Relaxed surfaces of Pt2Si3 (Pnma)

Miller indices refer to the conventional cell with roughly a = 15.9 Å, b = 3.3 Å, c = 6.1 Å. A slab's termination, or an adsorbate's site, needn't be the most stable one. Unless it was free, the lattice is the bulk crystal's, which may come from another functional.

A (101) slab (32 Pt and 48 Si atoms), relaxed in r2SCAN with the first 30 atoms held:
80
Lattice="6.6574 0 0 0 16.9961 0 0 0 25.5517" pbc="T T F"
Pt 2.497 8.772 10.805
Pt 5.825 8.772 10.805
Si 2.497 12.894 10.975
Si 5.825 12.894 10.975
Si 0.832 10.595 11.063
Si 4.161 10.595 11.063
Pt 0.832 14.717 11.233
Pt 4.161 14.717 11.233
Si 2.497 16.483 11.393
Si 5.825 16.483 11.393
Si 0.832 2.36 11.753
Si 4.161 2.36 11.753
Pt 2.497 4.021 12.683
Pt 5.825 4.021 12.683
Si 0.832 5.831 12.698
Si 4.161 5.831 12.698
Pt 0.832 12.277 12.776
Pt 4.161 12.277 12.776
Pt 2.497 1.174 13.16
Pt 5.825 1.174 13.16
Si 2.497 8.693 13.247
Si 5.825 8.693 13.247
Si 0.832 14.716 13.71
Si 4.161 14.716 13.71
Si 2.497 10.938 13.994
Si 5.825 10.938 13.994
Pt 0.832 7.484 14.544
Pt 4.161 7.484 14.544
Si 0.832 16.96 14.457
Si 4.161 16.96 14.457
Pt 0.832 10.224 7.386
Si 2.932 9.229 7.666
Si 5.39 9.229 7.666
Pt 2.29 16.141 7.764
Pt 6.032 16.141 7.764
Si 0.832 12.402 8.254
Si 4.161 12.876 8.46
Si 2.543 7.157 8.65
Si 5.779 7.157 8.65
Si 4.161 15.176 8.725
Si 0.832 14.74 8.831
Pt 0.832 5.525 9.037
Pt 4.161 5.414 9.087
Pt 2.663 11.256 9.219
Pt 5.659 11.256 9.219
Si 2.505 0.756 9.395
Si 5.817 0.756 9.395
Pt 0.832 2.447 9.404
Pt 4.161 2.503 9.414
Si 2.456 4.113 10.236
Si 5.866 4.113 10.236
Si 0.832 7.098 10.776
Si 4.161 7.09 10.78
Pt 2.524 13.395 14.856
Pt 5.798 13.395 14.856
Si 2.493 2.843 14.977
Si 5.829 2.843 14.977
Pt 0.832 4.605 14.991
Pt 4.161 4.614 14.969
Si 2.5 6.197 15.86
Si 5.822 6.197 15.86
Si 4.161 9.359 16.344
Pt 2.224 10.87 16.345
Pt 6.098 10.87 16.345
Si 0.832 8.936 16.537
Si 0.832 12.908 16.71
Si 2.356 14.977 16.666
Si 5.966 14.977 16.666
Pt 4.161 16.803 16.839
Pt 0.832 16.926 16.825
Si 2.621 1.581 16.938
Si 5.701 1.581 16.938
Si 4.161 12.112 16.929
Si 4.161 4.016 17.388
Si 0.832 4.604 17.47
Pt 4.161 14.161 17.933
Pt 2.736 5.942 18.163
Pt 5.585 5.942 18.163
Si 4.161 7.823 18.16
Si 0.832 7.374 18.308

A (211) slab (32 Pt and 48 Si atoms), relaxed in r2SCAN with the first 40 atoms held:
80
Lattice="6.9186 0 0 3.2031 16.9157 0 0 0 28.1646" pbc="T T F"
Si 6.451 11.675 11.485
Si 4.591 14.754 11.53
Pt 2.819 1.435 11.666
Pt 4.868 9.808 11.897
Si 1.39 5.263 12.237
Si 4.698 5.973 12.41
Si 3.384 7.939 12.365
Pt 6.226 3.858 12.526
Si 6.843 8.547 12.588
Pt 4.368 12.559 12.615
Pt 8.38 12.211 12.81
Si 5.905 16.223 12.838
Pt 3.319 3.996 12.9
Si 4.847 1.882 13.016
Si 9.364 16.831 13.061
Si 1.237 2.591 13.188
Pt 7.88 14.962 13.529
Pt 6.726 6.42 13.76
Si 8.157 10.016 13.896
Si 6.297 13.095 13.94
Si 4.849 10.669 14.224
Si 2.989 13.747 14.269
Pt 1.217 0.428 14.405
Pt 3.267 8.801 14.635
Si 6.707 4.256 14.976
Si 3.096 4.966 15.149
Si 1.783 6.933 15.103
Pt 4.625 2.851 15.265
Si 5.242 7.54 15.327
Pt 2.767 11.552 15.354
Pt 6.778 11.204 15.549
Pt 1.717 2.99 15.639
Si 4.303 15.216 15.577
Si 3.246 0.875 15.755
Si 7.762 15.824 15.8
Si 6.554 1.585 15.927
Pt 6.278 13.955 16.268
Pt 5.125 5.413 16.499
Si 6.555 9.009 16.635
Si 4.696 12.088 16.679
Si 3.084 10.399 7.406
Pt 3.04 8.313 8.567
Si 4.457 11.891 8.65
Si 8.597 11.827 8.695
Pt 6.52 10.814 9.251
Si 3.067 6.079 9.435
Si 5.07 8.908 9.584
Pt 0.96 4.916 9.886
Si 6.237 6.867 9.915
Si 8.495 9.565 9.896
Pt 5.864 13.471 10.024
Pt 3.022 13.184 10.055
Si 6.533 3.01 10.186
Pt 4.959 4.904 10.176
Si 2.929 3.569 10.417
Si 0.73 0.906 10.649
Pt 9.584 15.912 10.935
Pt 1.453 7.458 10.978
Si 7.884 14.071 11.051
Si 2.835 11.055 11.217
Si 8.311 12.708 16.947
Si 3.262 9.692 17.114
Pt 1.562 7.852 17.23
Pt 9.693 16.306 17.186
Si 7.213 5.942 17.515
Si 5.015 3.279 17.747
Pt 2.984 1.943 17.989
Si 1.41 3.838 17.979
Pt 5.283 10.292 18.141
Pt 8.124 10.579 18.109
Si 4.91 16.896 18.249
Pt 6.983 1.932 18.279
Si 9.571 14.199 18.269
Si 6.077 14.856 18.58
Si 4.877 0.769 18.729
Pt 4.626 12.949 18.914
Si 2.549 11.937 19.47
Si 6.689 11.872 19.515
Pt 8.106 15.45 19.598
Si 8.063 13.365 20.759

A (111) slab (32 Pt and 48 Si atoms), relaxed in r2SCAN with the first 31 atoms held:
80
Lattice="6.9186 0 0 1.6015 16.143 0 0 0 26.2626" pbc="T T F"
Si 0.844 2.594 10.871
Pt 4.868 11.618 10.915
Pt 4.368 14.451 11.157
Pt 1.461 14.142 11.408
Pt 6.278 0.832 11.649
Si 3.384 9.856 11.693
Si 6.843 10.493 11.81
Si 1.39 7.197 12.022
Pt 2.819 3.328 12.108
Si 4.698 7.926 12.071
Si 6.297 15.204 12.371
Pt 6.226 5.862 12.545
Si 2.989 15.903 12.584
Pt 3.319 6.061 12.89
Si 1.238 12.163 12.85
Si 4.849 12.862 13.063
Pt 6.726 8.595 13.326
Si 4.847 3.997 13.363
Si 1.237 4.726 13.412
Si 2.701 1.43 13.624
Si 6.161 2.067 13.741
Pt 3.267 11.091 13.785
Pt 2.767 13.924 14.027
Pt 6.778 13.614 14.278
Pt 4.676 0.305 14.519
Si 1.783 9.329 14.563
Si 5.242 9.966 14.68
Si 6.707 6.67 14.892
Si 3.096 7.398 14.941
Pt 1.217 2.8 14.978
Si 4.696 14.677 15.241
Si 4.775 13.417 7.1
Si 8.197 14.116 7.168
Pt 6.702 12.352 7.948
Si 2.46 2.962 8.258
Pt 3.272 14.688 8.303
Pt 6.126 15.141 8.303
Si 5.456 1.455 8.674
Pt 1.003 1.347 8.864
Si 5.552 10.554 8.942
Si 1.526 11.176 9.026
Pt 4.395 3.677 9.283
Si 2.937 7.581 9.328
Si 6.261 8.364 9.378
Si 8.2 15.498 9.436
Si 2.992 0.27 9.671
Pt 0.864 6.434 9.789
Si 2.955 12.819 9.855
Pt 4.917 6.562 9.987
Si 6.441 13.42 10.128
Pt 1.482 9.212 10.316
Si 6.457 4.526 10.388
Si 2.854 5.184 10.412
Si 4.236 1.865 10.892
Pt 4.647 5.329 15.445
Si 8.308 15.352 15.387
Pt 1.729 5.539 15.705
Si 6.516 11.639 15.892
Si 3.133 12.272 16.082
Si 3.238 3.491 16.222
Si 6.6 4.181 16.223
Pt 5.081 8.081 16.22
Si 0.973 0.904 16.419
Si 4.435 1.525 16.574
Pt 1.622 10.432 16.702
Pt 7.98 13.544 16.947
Pt 5.127 13.239 17.033
Si 7.232 8.484 17.165
Si 3.407 9.111 17.491
Pt 4.497 16.053 17.529
Si 4.817 5.668 17.872
Si 3.081 14.181 17.897
Si 6.918 15.614 17.873
Pt 6.316 1.744 18.06
Si 1.323 6.453 18.055
Pt 2.775 4.232 18.431
Si 1.83 1.951 18.523
Pt 6.835 4.57 18.506
Pt 3.368 7.206 18.79
Si 4.828 3.309 19.07

A (510) slab (40 Pt and 60 Si atoms), relaxed in r2SCAN with the first 40 atoms held:
100
Lattice="6.0652 0 0 0 23.0019 0 0 0 26.3886" pbc="T T F"
Pt 1.831 20.743 10.99
Si 2.491 0.109 11.061
Si 2.04 14.078 11.237
Pt 1.261 16.381 11.24
Si 0.369 18.697 11.257
Pt 4.805 0.72 11.702
Si 4.025 3.023 11.705
Si 5.696 21.406 11.685
Si 3.575 16.992 11.881
Pt 4.234 19.36 11.952
Pt 1.201 8.038 12.139
Si 0.542 10.406 12.21
Si 0.992 1.372 12.386
Pt 1.772 3.676 12.389
Si 2.663 5.992 12.406
Si 3.402 8.7 12.834
Pt 4.293 11.017 12.851
Si 5.073 13.32 12.854
Si 5.523 4.287 13.03
Pt 4.864 6.655 13.101
Pt 1.831 18.334 13.288
Si 2.491 20.702 13.359
Si 2.04 11.669 13.535
Pt 1.261 13.972 13.538
Si 0.369 16.289 13.555
Si 4.025 0.615 14.003
Si 5.696 18.997 13.983
Pt 4.805 21.313 14
Si 3.575 14.583 14.178
Pt 4.234 16.951 14.249
Pt 1.201 5.629 14.437
Si 0.542 7.997 14.508
Pt 1.772 1.267 14.687
Si 2.663 3.583 14.703
Si 0.992 21.966 14.683
Si 3.402 6.292 15.132
Pt 4.293 8.608 15.148
Si 5.073 10.912 15.152
Si 5.523 1.878 15.327
Pt 4.864 4.246 15.398
Si 2.778 10.787 7.602
Pt 1.311 12.694 7.752
Pt 2.094 8.585 7.908
Si 3.531 13.407 8.038
Si 0.502 14.897 8.001
Si 5.858 9.281 8.152
Si 4.243 7.541 8.366
Pt 4.35 15.662 8.404
Pt 4.835 11.388 8.61
Si 5.095 17.871 8.579
Si 2.086 16.474 8.82
Pt 1.699 0.065 8.879
Si 0.344 21.034 8.877
Pt 1.18 18.74 9.034
Si 2.531 2.271 9.143
Si 5.553 0.765 9.242
Pt 4.753 3.074 9.432
Si 4.026 5.376 9.423
Si 3.517 19.448 9.437
Pt 4.288 21.702 9.759
Si 0.943 3.822 9.945
Pt 1.185 10.502 9.904
Si 0.515 12.827 9.961
Pt 1.809 6.061 10.21
Si 2.577 8.42 10.175
Si 3.384 11.134 10.541
Pt 4.293 13.467 10.534
Si 5.085 15.717 10.647
Pt 4.831 9.038 10.701
Si 5.542 6.627 10.756
Si 2.51 18.362 15.632
Si 2.052 9.272 15.742
Pt 1.798 15.951 15.687
Si 0.351 13.855 15.847
Pt 1.261 11.522 15.854
Si 5.61 16.569 16.213
Pt 4.841 18.928 16.178
Si 3.548 12.163 16.427
Si 3.975 21.167 16.443
Pt 4.218 14.487 16.485
Pt 1.255 3.287 16.63
Si 0.485 5.541 16.951
Si 0.993 19.613 16.965
Pt 1.721 21.915 16.957
Si 2.52 1.222 17.147
Si 5.563 22.718 17.245
Pt 4.213 6.249 17.354
Pt 4.732 1.922 17.51
Si 3.377 3.955 17.512
Si 5.119 8.515 17.569
Si 2.063 7.118 17.809
Pt 1.803 13.601 17.778
Pt 1.318 9.327 17.985
Si 1.21 17.448 18.022
Si 2.826 15.708 18.237
Si 3.534 10.092 18.388
Si 0.498 11.582 18.351
Pt 5.127 16.404 18.48
Pt 4.344 12.295 18.636
Si 5.811 14.202 18.786

A (001) slab (32 Pt and 48 Si atoms), relaxed in r2SCAN with the first 32 atoms held:
80
Lattice="6.6574 0 0 0 15.877 0 0 0 26.3503" pbc="T T F"
Pt 0.832 10.639 11.034
Pt 4.161 10.639 11.034
Pt 0.832 15.748 10.975
Pt 4.161 15.748 10.975
Pt 0.832 2.701 11.545
Pt 4.161 2.701 11.545
Pt 0.832 7.809 11.604
Pt 4.161 7.809 11.604
Si 2.497 12.231 11.814
Si 5.825 12.231 11.814
Si 2.497 6.123 12.264
Si 5.825 6.123 12.264
Si 2.497 1.09 12.437
Si 5.825 1.09 12.437
Si 0.832 14.787 13.175
Si 4.161 14.787 13.175
Si 0.832 9.754 13.348
Si 4.161 9.754 13.348
Si 0.832 3.646 13.798
Si 4.161 3.646 13.798
Pt 2.497 8.068 14.007
Pt 5.825 8.068 14.007
Pt 2.497 13.176 14.066
Pt 5.825 13.176 14.066
Pt 2.497 0.129 14.637
Pt 5.825 0.129 14.637
Pt 2.497 5.238 14.578
Pt 5.825 5.238 14.578
Si 0.832 11.584 14.846
Si 4.161 11.584 14.846
Si 0.832 1.815 15.296
Si 4.161 1.815 15.296
Si 0.832 9.382 7.453
Si 4.161 9.826 7.481
Si 0.832 14.952 7.468
Pt 2.722 8.102 8.056
Pt 5.599 8.102 8.056
Si 4.161 3.995 8.15
Pt 2.332 13.091 8.193
Pt 5.99 13.091 8.193
Pt 2.735 15.868 8.553
Pt 5.587 15.868 8.553
Pt 2.264 5.254 8.715
Pt 6.058 5.254 8.715
Si 0.832 11.398 8.713
Si 0.832 1.253 8.796
Si 4.161 11.751 8.788
Si 0.832 3.451 9.018
Si 4.161 1.818 9.104
Si 0.832 7.127 9.263
Si 4.161 6.621 9.399
Si 2.509 9.032 10.208
Si 5.813 9.032 10.208
Si 2.507 14.094 10.317
Si 5.814 14.094 10.317
Si 2.526 4.266 10.871
Si 5.796 4.266 10.871
Si 0.832 6.838 15.421
Si 4.161 6.833 15.429
Si 2.5 9.004 16.205
Si 5.822 9.004 16.205
Si 2.475 14.195 16.457
Si 5.846 14.195 16.457
Si 2.512 4.306 16.897
Si 5.81 4.306 16.897
Pt 0.832 10.62 17.03
Pt 4.161 10.629 17.027
Pt 4.161 15.797 16.994
Pt 0.832 15.852 17.01
Pt 0.832 2.741 17.477
Pt 4.161 2.674 17.49
Si 2.491 12.159 17.507
Si 5.83 12.159 17.507
Pt 0.832 7.794 17.591
Pt 4.161 7.796 17.596
Si 2.497 6.261 18.147
Si 5.825 6.261 18.147
Si 2.439 1.076 18.405
Si 5.883 1.076 18.405
Si 4.161 0.09 19.613

A (212) slab (40 Pt and 60 Si atoms), relaxed in r2SCAN with the first 40 atoms held:
100
Lattice="9.006 0 0 -4.0846 16.4979 0 0 0 25.0459" pbc="T T F"
Pt 7.551 5.598 10.646
Si -0.365 10.201 10.62
Si 5.065 15.852 10.705
Si 5.877 3.804 10.797
Si 0.76 6.783 10.938
Pt 1.858 2.808 11.068
Pt 1.43 13.721 11.094
Si 6.886 1.742 11.366
Pt 4.663 10.954 11.432
Si -2.513 12.63 11.425
Pt 5.13 0.061 11.457
Si 2.907 9.273 11.523
Si -0.785 14.883 11.464
Pt -1.071 8.207 11.821
Pt 4.279 13.792 11.795
Si 0.027 4.232 11.95
Si 3.916 7.211 12.091
Pt 2.242 5.417 12.243
Si 0.644 11.661 12.183
Si 1.153 0.814 12.268
Pt 5.091 4.989 12.803
Si 6.18 9.592 12.777
Si 2.604 15.242 12.863
Si 3.416 3.195 12.954
Si 7.305 6.173 13.096
Pt 8.403 2.198 13.225
Pt -1.031 13.112 13.251
Si 4.425 1.132 13.523
Pt 2.202 10.345 13.589
Si 4.033 12.02 13.582
Si -3.245 14.274 13.621
Pt -1.415 15.95 13.614
Si 0.447 8.664 13.68
Pt 5.475 7.598 13.978
Pt 1.818 13.183 13.952
Si 6.573 3.623 14.108
Si 1.456 6.602 14.249
Si -1.817 11.052 14.341
Si 7.698 0.205 14.426
Pt -0.219 4.807 14.4
Si 2.521 13.963 6.989
Pt 0.793 12.364 7.338
Si -0.123 8.034 7.516
Pt 0.542 15.279 7.63
Si 5.124 5.639 7.723
Pt 4.058 9.66 7.778
Pt 7.358 6.368 7.916
Si -0.169 10.275 7.922
Si 5.085 11.944 8.074
Si 5.377 1.103 8.327
Si 3.471 7.309 8.368
Pt 1.221 6.295 8.534
Si 2.25 10.887 8.497
Si -0.38 4.544 8.637
Pt 4.148 14.077 8.725
Si -1.339 16.301 8.65
Pt 4.547 3.399 8.87
Pt -1.759 11.555 9.165
Si -0.09 13.436 9.212
Si 2.125 15.197 9.325
Pt 7.597 0.648 9.401
Si 0.137 2.378 9.448
Si 5.562 9.821 9.542
Pt 1.37 8.945 9.607
Si 2.612 4.767 9.724
Si 6.45 7.646 9.739
Pt -2.277 14.377 9.699
Si 3.547 1.454 10.105
Si 3.119 12.325 10.064
Pt 4.699 6.004 10.191
Pt 2.634 4.401 14.855
Si 3.786 8.952 14.941
Si 0.129 14.579 14.982
Si 0.883 2.76 15.306
Si 4.721 5.639 15.322
Pt 5.525 12.526 15.347
Pt 5.963 1.461 15.439
Si 1.771 0.585 15.504
Si -1.811 8.027 15.598
Pt -0.265 9.758 15.645
Si 1.123 11.706 15.721
Si 3.337 13.468 15.834
Pt 5.007 15.348 15.881
Pt 2.786 7.007 16.176
Pt -0.9 12.826 16.321
Si -1.294 5.862 16.409
Si 4.587 10.602 16.396
Pt 6.111 4.111 16.512
Si 0.998 16.017 16.549
Si 3.862 3.096 16.678
Si 1.955 9.302 16.719
Si -1.837 14.959 16.972
Si 7.502 0.131 17.123
Pt -0.026 4.038 17.13
Pt 3.274 0.745 17.268
Si 2.209 4.766 17.323
Pt 2.706 11.624 17.416
Si 7.455 2.371 17.53
Pt 2.455 14.539 17.708
Si 0.727 12.941 18.057

A (311) slab (40 Pt and 60 Si atoms), relaxed in r2SCAN with the first 52 atoms held:
100
Lattice="6.9186 0 0 -2.114 18.1306 0 0 0 28.4037" pbc="T T F"
Si 1.39 3.412 11.378
Si 4.047 16.132 11.385
Pt 6.226 1.98 11.451
Si -0.468 9.865 11.604
Pt 2.562 14.214 11.565
Si 2.733 18.083 11.637
Si 4.698 4.088 11.656
Pt 4.868 7.957 11.728
Si 0.98 12.306 11.689
Pt 3.319 2.06 11.842
Si 1.237 0.628 11.915
Si 3.384 6.039 11.908
Si 4.591 12.902 12.113
Si -0.075 6.606 12.221
Pt -0.897 16.436 12.79
Pt 4.368 10.568 12.854
Pt 1.461 10.194 12.994
Pt -0.192 4.326 13.058
Si -1.014 14.156 13.628
Si 1.238 7.86 13.736
Si -0.212 2.003 13.934
Si 2.445 14.723 13.94
Pt 4.625 0.571 14.007
Pt 0.961 12.805 14.12
Si 3.096 2.679 14.211
Si 4.849 8.456 14.159
Si -0.621 10.897 14.245
Si 1.132 16.674 14.192
Pt 3.267 6.548 14.283
Pt 1.717 0.651 14.397
Si 1.783 4.63 14.464
Si 4.44 17.35 14.47
Si 2.989 11.493 14.668
Si 5.242 5.197 14.776
Pt 4.42 15.027 15.346
Pt 2.767 9.159 15.409
Pt -0.14 8.785 15.55
Pt 5.125 2.917 15.614
Si 4.303 12.747 16.183
Si -0.363 6.451 16.291
Si 5.105 0.594 16.489
Si 0.844 13.314 16.495
Pt 0.909 17.293 16.562
Si 3.248 7.047 16.714
Pt -0.641 11.396 16.676
Si -0.47 15.265 16.748
Si 1.495 1.27 16.767
Pt 1.665 5.139 16.839
Si 4.696 9.488 16.8
Si 0.181 3.221 17.019
Si 2.838 15.941 17.026
Pt -1.998 17.373 16.952
Si 2.653 9.404 7.566
Pt 0.792 13.221 7.992
Pt 2.938 7.114 8.229
Si 3.062 4.759 8.748
Si 4.365 10.425 8.841
Si 1.253 11.115 8.877
Si 6.526 1.529 9.013
Pt 0.95 3.465 9.002
Si 2.754 13.654 9.055
Si -1.412 17.484 9.113
Pt 4.285 15.501 9.154
Si 2.899 2.066 9.326
Pt 4.938 3.419 9.3
Si 6.231 5.396 9.292
Si 5.03 7.463 9.273
Pt -0.436 9.416 9.257
Si -0.705 14.215 9.533
Si 1.478 8.079 9.785
Pt -0.976 11.967 10.336
Pt 0.608 17.925 10.266
Pt 3.073 11.62 10.446
Pt 1.429 5.798 10.468
Si 0.613 15.582 10.961
Si 2.84 9.255 11.246
Si 1.388 10.098 17.158
Si 3.615 3.771 17.443
Pt 2.799 13.556 17.935
Pt 1.155 7.733 17.958
Pt 3.62 1.428 18.137
Pt 5.204 7.386 18.068
Si 2.75 11.274 18.619
Si 4.933 5.138 18.871
Pt 4.664 9.937 19.146
Si -0.802 11.89 19.131
Si 4.916 13.957 19.112
Pt -0.71 15.934 19.104
Si 1.329 17.287 19.077
Pt -0.057 3.852 19.25
Si 5.64 1.869 19.291
Si 1.473 5.699 19.348
Pt 3.278 15.888 19.402
Si 4.62 17.824 19.391
Si 2.975 8.239 19.527
Si -0.137 8.928 19.562
Si 1.165 14.594 19.655
Pt 1.29 12.239 20.175
Pt 3.436 6.132 20.411
Si 1.575 9.949 20.838

A (110) slab (32 Pt and 48 Si atoms), relaxed in r2SCAN with the first 28 atoms held:
80
Lattice="6.0652 0 0 0 16.2222 0 0 0 27.1187" pbc="T T F"
Si 5.696 7.982 11.34
Si 0.542 0.581 11.488
Pt 4.293 1.448 11.67
Si 2.04 2.373 11.864
Si 4.025 11.117 11.997
Pt 1.772 12.042 12.191
Si 5.523 12.909 12.372
Si 0.369 5.508 12.521
Pt 4.234 6.448 12.718
Pt 1.201 14.812 12.771
Si 3.402 15.752 12.968
Si 2.491 8.351 13.117
Pt 4.805 9.217 13.299
Si 0.992 10.142 13.493
Si 5.073 2.665 13.626
Pt 1.261 3.59 13.82
Si 3.575 4.456 14.001
Si 2.663 13.277 14.15
Pt 4.864 14.217 14.347
Pt 1.831 6.359 14.4
Si 5.696 7.299 14.597
Si 0.542 16.121 14.746
Pt 4.293 0.765 14.928
Si 2.04 1.69 15.122
Si 4.025 10.434 15.255
Pt 1.772 11.359 15.449
Si 5.523 12.226 15.63
Si 0.369 4.825 15.779
Pt 1.142 4.887 7.314
Si 5.018 4.08 7.352
Si 3.361 5.761 7.552
Si 2.843 14.569 7.76
Pt 4.869 15.615 8.046
Pt 1.866 7.614 8.085
Si 5.894 8.62 8.271
Si 0.371 1.307 8.435
Pt 4.254 2.266 8.585
Si 1.972 3.071 8.578
Pt 1.798 12.82 8.996
Si 5.557 13.579 9.008
Si 3.933 11.873 9.056
Si 0.39 6.081 9.199
Pt 4.293 7.08 9.405
Pt 1.223 15.548 9.466
Si 3.373 0.266 9.65
Si 2.466 9.062 9.862
Pt 4.788 9.903 9.929
Si 0.987 10.86 10.156
Si 5.089 3.395 10.478
Pt 1.262 4.297 10.64
Si 3.56 5.15 10.782
Si 2.646 14.004 10.895
Pt 1.845 7.073 11.137
Pt 4.86 14.876 11.058
Pt 4.22 5.734 15.982
Pt 1.205 14.153 16.061
Si 3.42 15.025 16.223
Si 2.505 7.657 16.337
Pt 4.804 8.51 16.479
Si 0.976 9.412 16.641
Si 5.078 1.947 16.963
Pt 1.277 2.904 17.19
Si 3.599 3.745 17.257
Si 2.692 12.541 17.469
Pt 1.772 5.727 17.713
Pt 4.842 13.481 17.653
Si 5.675 6.726 17.92
Si 2.132 0.934 18.062
Si 0.509 15.45 18.111
Pt 4.267 16.209 18.123
Si 4.093 9.736 18.541
Pt 1.811 10.541 18.534
Si 5.694 11.501 18.684
Si 0.172 4.187 18.847
Pt 4.199 5.193 19.034
Pt 1.196 13.415 19.073
Si 3.222 14.461 19.359
Si 2.704 7.046 19.567
Pt 4.923 7.92 19.805
Si 1.047 8.727 19.767

A (101) slab (16 Pt and 24 Si atoms), relaxed in r2SCAN:
40
Lattice="3.3287 0 0 0 16.9961 0 0 0 26.7617" pbc="T T F"
Si 2.497 7.316 8.355
Pt 0.832 5.58 8.6
Si 0.832 13.183 8.589
Si 2.497 0.906 8.924
Pt 0.832 2.559 8.906
Pt 2.497 11.438 8.963
Si 2.497 4.204 9.738
Si 0.832 7.085 10.437
Pt 2.497 8.765 10.359
Si 0.832 10.578 10.585
Si 2.497 12.942 10.733
Pt 0.832 14.681 10.716
Si 2.497 16.465 10.788
Si 0.832 2.376 11.255
Pt 2.497 4.049 12.164
Si 0.832 5.82 12.353
Pt 0.832 12.234 12.377
Pt 2.497 1.172 12.597
Si 2.497 8.685 12.828
Si 0.832 14.75 13.153
Si 2.497 10.903 13.609
Si 0.832 16.969 13.934
Pt 0.832 7.486 14.165
Si 2.497 2.838 14.409
Pt 2.497 13.42 14.385
Pt 0.832 4.609 14.598
Si 2.497 6.281 15.507
Si 0.832 9.189 15.974
Pt 2.497 10.972 16.045
Si 0.832 12.712 16.028
Si 2.497 15.076 16.177
Si 2.497 1.572 16.325
Pt 0.832 16.888 16.403
Si 0.832 4.453 17.023
Si 0.832 7.752 17.838
Pt 0.832 14.216 17.798
Pt 2.497 6.098 17.855
Pt 2.497 3.077 18.161
Si 2.497 12.471 18.173
Si 0.832 1.341 18.407
